Relaxed structures: Fd-3m LaRu2(111) on Fm-3m Ag(111)

4 cells of LaRu2(111) on 13 of Ag(111), with [01-1] along [3-41]; the film is strained by −3.9% and −3.9% in the plane and +6.5% along its normal. The learned potential PET-MAD placed the film on the substrate, for up to three pairs of terminations. DFT then relaxed up to 6 Å on each side of the interface, with the rest of the substrate held and the rest of the film rigid, and the same atoms of each slab alone.

The interface (65 Ag, 24 La and 48 Ru atoms), relaxed in r2SCAN+rVV10:
137
Lattice="-2.8869 10.0004 0 -7.2172 -7.5003 0 0 0 38.4" pbc="T T F"
Ag -7.216 -5.835 6.768
Ag -5.772 -3.334 6.768
Ag -7.216 -0.834 6.768
Ag -4.329 -0.834 6.768
Ag -1.442 -0.834 6.768
Ag -8.659 1.666 6.768
Ag -5.772 1.666 6.768
Ag -2.886 1.666 6.768
Ag -7.216 4.166 6.768
Ag -4.329 4.166 6.768
Ag -1.442 4.166 6.768
Ag -5.772 6.666 6.768
Ag -2.886 6.666 6.768
Ag -5.773 -5.004 9.127
Ag -7.216 -2.504 9.127
Ag -4.329 -2.504 9.127
Ag -8.659 -0.004 9.127
Ag -5.773 -0.004 9.127
Ag -2.886 -0.004 9.127
Ag -7.216 2.496 9.127
Ag -4.329 2.496 9.127
Ag -1.442 2.496 9.127
Ag -5.773 4.996 9.127
Ag -2.886 4.996 9.127
Ag -4.329 7.497 9.127
Ag -2.886 9.997 9.127
Ag -7.217 -4.167 11.477
Ag -4.33 -4.167 11.477
Ag -8.661 -1.667 11.477
Ag -5.774 -1.667 11.477
Ag -2.887 -1.667 11.477
Ag -7.217 0.833 11.477
Ag -4.33 0.833 11.477
Ag -1.443 0.833 11.477
Ag -8.661 3.334 11.477
Ag -5.774 3.334 11.477
Ag -2.887 3.334 11.477
Ag -4.33 5.834 11.477
Ag -2.887 8.334 11.477
Ag -7.276 -5.872 13.806
Ag -7.182 -0.821 13.815
Ag -4.307 -0.801 13.81
Ag -8.668 1.641 13.813
Ag -5.794 1.7 13.814
Ag -2.892 1.737 13.797
Ag -1.382 4.148 13.805
Ag -7.254 4.173 13.808
Ag -2.872 6.641 13.811
Ag -5.773 6.672 13.832
Ag -5.728 -3.335 13.863
Ag -1.468 -0.865 13.862
Ag -4.337 4.212 13.86
Ag -6.035 -5.101 16.135
Ag -7.08 -2.451 16.15
Ag -2.832 0.284 16.13
Ag -4.422 2.601 16.144
Ag -2.667 4.831 16.145
Ag -4.152 -2.304 16.247
Ag -8.648 -0.098 16.173
Ag -5.681 0.064 16.17
Ag -7.299 2.541 16.174
Ag -6.026 5.053 16.23
Ag -4.249 7.254 16.235
Ag -2.909 9.854 16.155
Ag -1.453 2.505 17.67
Ru -4.082 1.219 18.532
Ru -9.121 3.363 18.534
Ru -8.452 -2.069 18.555
Ru -5.763 6.646 18.583
La -5.687 -3.598 18.808
La -1.731 -0.795 18.807
La -7.209 0.833 18.811
La -4.192 4.375 18.811
Ru -2.793 2.009 20.436
Ru -1.238 3.907 20.445
Ru -7.568 -5.917 20.455
Ru -4.697 0.013 20.506
Ru -7.772 3.431 20.489
Ru -1.968 6.603 20.493
Ru -3.916 -2.207 20.773
Ru -6.644 -1.553 20.761
Ru -9.557 1.518 20.761
Ru -5.471 2.509 20.757
Ru -6.301 5.242 20.829
Ru -4.299 6.955 20.771
La -5.87 -4.124 22.375
La -2.112 -0.382 22.357
La -7.217 0.843 22.434
La -3.623 4.534 22.359
Ru -1.464 2.515 22.994
Ru -5.063 -1.261 23.084
Ru -6.498 3.767 23.081
Ru -2.922 7.516 23.082
La -7.996 -2.076 23.605
La -4.306 1.641 23.606
La -9.379 2.961 23.613
La -5.79 6.677 23.678
Ru -7.226 -4.575 25.389
Ru -5.42 -2.696 25.393
Ru -3.617 -0.825 25.389
Ru -6.146 -0.197 25.393
Ru -8.669 0.425 25.389
Ru -1.812 1.055 25.393
Ru -6.864 2.305 25.393
Ru -2.537 3.554 25.393
Ru -5.061 4.176 25.389
Ru -7.589 4.804 25.393
Ru -3.255 6.055 25.393
Ru -3.981 8.554 25.393
La -7.949 -2.075 27.135
La -4.34 1.675 27.135
La -9.392 2.925 27.135
La -5.783 6.675 27.135
Ru -5.782 -4.157 27.786
Ru -2.174 -0.407 27.786
Ru -7.226 0.843 27.786
Ru -3.617 4.593 27.786
La -5.062 -1.243 28.292
La -1.454 2.507 28.292
La -6.506 3.757 28.292
La -2.897 7.508 28.292
Ru -6.143 -5.614 30.085
Ru -4.316 -3.739 30.083
Ru -6.872 -3.106 30.088
Ru -2.534 -1.864 30.085
Ru -7.586 -0.614 30.085
Ru -0.708 0.012 30.083
Ru -3.263 0.644 30.088
Ru -5.76 1.262 30.083
Ru -8.315 1.894 30.088
Ru -3.978 3.136 30.085
Ru -2.151 5.012 30.083
Ru -4.707 5.644 30.088
La -5.074 -1.246 31.68
La -1.465 2.504 31.68
La -6.517 3.754 31.68
La -2.909 7.505 31.68

The strained slab of Fd-3m LaRu2(111) alone (24 La and 48 Ru atoms), relaxed in r2SCAN+rVV10:
72
Lattice="-2.8869 10.0004 0 -7.2172 -7.5003 0 0 0 26.88" pbc="T T F"
La -5.797 -4.166 7.006
Ru -7.955 -2.1 7.003
La -2.205 -0.405 7.005
La -7.256 0.851 7.002
Ru -4.336 1.634 6.996
Ru -9.381 2.875 6.997
La -3.64 4.585 7.007
Ru -5.791 6.653 7
Ru -7.649 -5.993 8.843
Ru -5.487 2.758 8.846
Ru -1.885 6.512 8.85
Ru -4.05 -2.238 8.851
Ru -6.428 -1.635 8.853
Ru -4.745 0.113 8.868
Ru -2.817 2.117 8.853
Ru -7.867 3.367 8.854
Ru -1.126 3.858 8.862
Ru -6.178 5.112 8.865
Ru -4.265 7.115 8.855
Ru -2.58 8.861 8.87
La -5.795 -4.158 10.625
La -2.185 -0.404 10.622
La -7.237 0.843 10.622
La -3.631 4.592 10.625
Ru -5.08 -1.241 11.304
Ru -1.474 2.514 11.3
Ru -6.528 3.761 11.302
Ru -2.914 7.509 11.305
La -7.959 -2.078 11.854
La -4.353 1.672 11.855
La -9.405 2.922 11.855
La -5.794 6.674 11.855
Ru -7.235 -4.587 13.651
Ru -5.429 -2.708 13.655
Ru -3.626 -0.837 13.651
Ru -6.155 -0.209 13.655
Ru -8.678 0.413 13.651
Ru -1.821 1.042 13.655
Ru -6.873 2.292 13.655
Ru -2.546 3.541 13.655
Ru -5.07 4.163 13.651
Ru -7.598 4.791 13.655
Ru -3.264 6.043 13.655
Ru -3.99 8.541 13.655
La -7.957 -2.087 15.398
La -4.349 1.663 15.398
La -9.401 2.913 15.398
La -5.792 6.663 15.398
Ru -5.791 -4.169 16.049
Ru -2.182 -0.419 16.049
Ru -7.234 0.831 16.049
Ru -3.626 4.581 16.049
La -5.071 -1.255 16.554
La -1.462 2.495 16.554
La -6.514 3.745 16.554
La -2.906 7.495 16.554
Ru -6.151 -5.626 18.347
Ru -4.325 -3.751 18.345
Ru -6.881 -3.119 18.35
Ru -2.543 -1.876 18.347
Ru -7.595 -0.626 18.347
Ru -0.717 -0.001 18.345
Ru -3.272 0.632 18.35
Ru -5.769 1.249 18.345
Ru -8.324 1.882 18.35
Ru -3.986 3.124 18.347
Ru -2.16 5 18.345
Ru -4.715 5.632 18.35
La -5.083 -1.258 19.942
La -1.474 2.492 19.942
La -6.526 3.742 19.942
La -2.917 7.492 19.942

The interface (65 Ag, 24 La and 48 Ru atoms), relaxed in r2SCAN+rVV10:
137
Lattice="-2.8869 10.0004 0 -7.2172 -7.5003 0 0 0 38.4" pbc="T T F"
Ag -7.216 -5.835 6.554
Ag -5.772 -3.334 6.554
Ag -7.216 -0.834 6.554
Ag -4.329 -0.834 6.554
Ag -1.442 -0.834 6.554
Ag -8.659 1.666 6.554
Ag -5.772 1.666 6.554
Ag -2.886 1.666 6.554
Ag -7.216 4.166 6.554
Ag -4.329 4.166 6.554
Ag -1.442 4.166 6.554
Ag -5.772 6.666 6.554
Ag -2.886 6.666 6.554
Ag -5.773 -5.004 8.913
Ag -7.216 -2.504 8.913
Ag -4.329 -2.504 8.913
Ag -8.659 -0.004 8.913
Ag -5.773 -0.004 8.913
Ag -2.886 -0.004 8.913
Ag -7.216 2.496 8.913
Ag -4.329 2.496 8.913
Ag -1.442 2.496 8.913
Ag -5.773 4.996 8.913
Ag -2.886 4.996 8.913
Ag -4.329 7.497 8.913
Ag -2.886 9.997 8.913
Ag -7.217 -4.167 11.263
Ag -4.33 -4.167 11.263
Ag -8.661 -1.667 11.263
Ag -5.774 -1.667 11.263
Ag -2.887 -1.667 11.263
Ag -7.217 0.833 11.263
Ag -4.33 0.833 11.263
Ag -1.443 0.833 11.263
Ag -8.661 3.334 11.263
Ag -5.774 3.334 11.263
Ag -2.887 3.334 11.263
Ag -4.33 5.834 11.263
Ag -2.887 8.334 11.263
Ag -7.196 -5.822 13.572
Ag -7.217 -0.84 13.569
Ag -4.295 -0.846 13.599
Ag -1.429 -0.817 13.629
Ag -2.913 1.646 13.609
Ag -8.642 1.665 13.627
Ag -5.772 1.722 13.608
Ag -7.237 4.163 13.604
Ag -4.275 4.154 13.598
Ag -1.429 4.201 13.612
Ag -5.775 6.689 13.571
Ag -2.885 6.668 13.629
Ag -5.76 -3.328 13.664
Ag -5.747 0.013 15.785
Ag -1.432 2.49 15.813
Ag -5.729 4.998 15.78
Ag -7.18 -7.461 15.953
Ag -7.174 -2.486 16.045
Ag -8.604 -0.012 15.965
Ag -4.324 7.481 15.96
Ag -5.737 -5.003 16.072
Ag -4.289 -2.504 16.082
Ag -2.844 -0.004 16.085
Ag -7.183 2.496 16.105
Ag -4.298 2.498 16.121
Ag -2.857 5.003 16.102
La -5.293 -0.204 18.745
La -0.945 3.064 18.748
La -2.913 8.381 18.737
La -5.963 4.779 18.753
Ru -5.736 -4.856 20.481
Ru -4.241 -2.796 20.464
Ru -6.754 -2.321 20.504
Ru -2.541 -0.989 20.479
Ru -7.618 0.222 20.512
Ru -3.1 1.403 20.468
Ru -5.577 2.199 20.523
Ru -8.041 2.73 20.464
Ru -3.601 3.905 20.481
Ru -2.009 5.743 20.469
Ru -0.456 0.729 20.556
Ru -4.52 6.575 20.572
La -4.982 -0.378 22.237
La -1.193 3.255 22.232
La -6.243 4.63 22.243
La -2.754 8.335 22.255
Ru -5.556 -3.326 22.829
Ru -2.059 0.394 22.822
Ru -7.098 1.724 22.826
Ru -3.348 5.38 22.822
La -6.298 -6.244 23.506
La -2.726 -2.474 23.508
La -7.774 -1.256 23.504
La -4.144 2.507 23.502
Ru -4.512 -4.355 25.211
Ru -7.034 -3.729 25.215
Ru -5.232 -1.852 25.215
Ru -0.903 -0.605 25.211
Ru -3.425 0.021 25.215
Ru -5.955 0.645 25.211
Ru -8.477 1.271 25.215
Ru -1.624 1.899 25.215
Ru -6.676 3.149 25.215
Ru -2.347 4.395 25.211
Ru -4.868 5.021 25.215
Ru -3.067 6.899 25.215
La -6.315 -6.231 27.017
La -2.707 -2.481 27.017
La -7.759 -1.231 27.017
La -4.15 2.519 27.017
Ru -4.871 -0.396 27.494
Ru -1.263 3.354 27.494
Ru -6.315 4.604 27.494
Ru -2.706 8.354 27.494
La -5.595 -3.312 28.198
La -1.986 0.439 28.198
La -7.038 1.689 28.198
La -3.43 5.439 28.198
Ru -7.443 -5.147 29.912
Ru -8.14 -2.756 29.92
Ru -3.834 -1.397 29.912
Ru -6.248 -0.792 29.917
Ru -8.886 -0.147 29.912
Ru -4.532 0.994 29.92
Ru -9.584 2.244 29.92
Ru -2.639 2.958 29.917
Ru -5.277 3.604 29.912
Ru -7.691 4.208 29.917
Ru -5.975 5.994 29.92
Ru -4.082 7.958 29.917
Ru -6.303 -6.239 31.828
Ru -2.695 -2.489 31.828
Ru -7.747 -1.239 31.828
Ru -4.138 2.512 31.828
La -5.593 -3.317 31.867
La -1.984 0.433 31.867
La -7.036 1.683 31.867
La -3.428 5.433 31.867

The strained slab of Fd-3m LaRu2(111) alone (24 La and 48 Ru atoms), relaxed in r2SCAN+rVV10:
72
Lattice="-2.8869 10.0004 0 -7.2172 -7.5003 0 0 0 26.88" pbc="T T F"
La -5.027 -0.407 6.881
La -1.394 3.339 6.881
La -6.426 4.61 6.88
La -2.842 8.374 6.88
Ru -5.979 -4.777 8.512
Ru -4.122 -2.881 8.511
Ru -6.704 -2.308 8.525
Ru -2.386 -1.024 8.512
Ru -7.439 0.226 8.514
Ru -0.511 0.873 8.515
Ru -3.092 1.44 8.52
Ru -5.564 2.12 8.513
Ru -8.129 2.707 8.52
Ru -3.816 3.971 8.513
Ru -1.96 5.874 8.509
Ru -4.523 6.458 8.523
La -4.886 -0.409 10.312
La -1.275 3.343 10.312
La -6.321 4.594 10.312
La -2.717 8.347 10.312
Ru -5.599 -3.32 10.863
Ru -1.993 0.433 10.863
Ru -7.042 1.684 10.863
Ru -3.432 5.435 10.863
La -6.325 -6.235 11.555
La -2.717 -2.486 11.555
La -7.77 -1.235 11.555
La -4.161 2.514 11.555
Ru -4.521 -4.353 13.254
Ru -7.043 -3.727 13.258
Ru -5.241 -1.849 13.258
Ru -0.912 -0.602 13.254
Ru -3.434 0.024 13.258
Ru -5.964 0.648 13.254
Ru -8.486 1.274 13.258
Ru -1.633 1.901 13.258
Ru -6.685 3.152 13.258
Ru -2.356 4.398 13.254
Ru -4.877 5.024 13.258
Ru -3.076 6.902 13.258
La -6.324 -6.228 15.06
La -2.716 -2.478 15.06
La -7.768 -1.228 15.06
La -4.159 2.522 15.06
Ru -4.88 -0.393 15.538
Ru -1.272 3.357 15.538
Ru -6.324 4.607 15.538
Ru -2.715 8.357 15.538
La -5.604 -3.309 16.241
La -1.995 0.441 16.241
La -7.047 1.691 16.241
La -3.439 5.441 16.241
Ru -7.452 -5.144 17.956
Ru -8.149 -2.754 17.963
Ru -3.843 -1.394 17.956
Ru -6.257 -0.79 17.96
Ru -8.895 -0.144 17.956
Ru -4.54 0.996 17.963
Ru -9.592 2.247 17.963
Ru -2.648 2.961 17.96
Ru -5.286 3.606 17.956
Ru -7.7 4.211 17.96
Ru -5.984 5.997 17.963
Ru -4.091 7.961 17.96
Ru -6.312 -6.236 19.871
La -5.602 -3.314 19.911
Ru -2.704 -2.486 19.871
Ru -7.756 -1.236 19.871
La -1.993 0.436 19.911
La -7.045 1.686 19.911
Ru -4.147 2.514 19.871
La -3.437 5.436 19.911
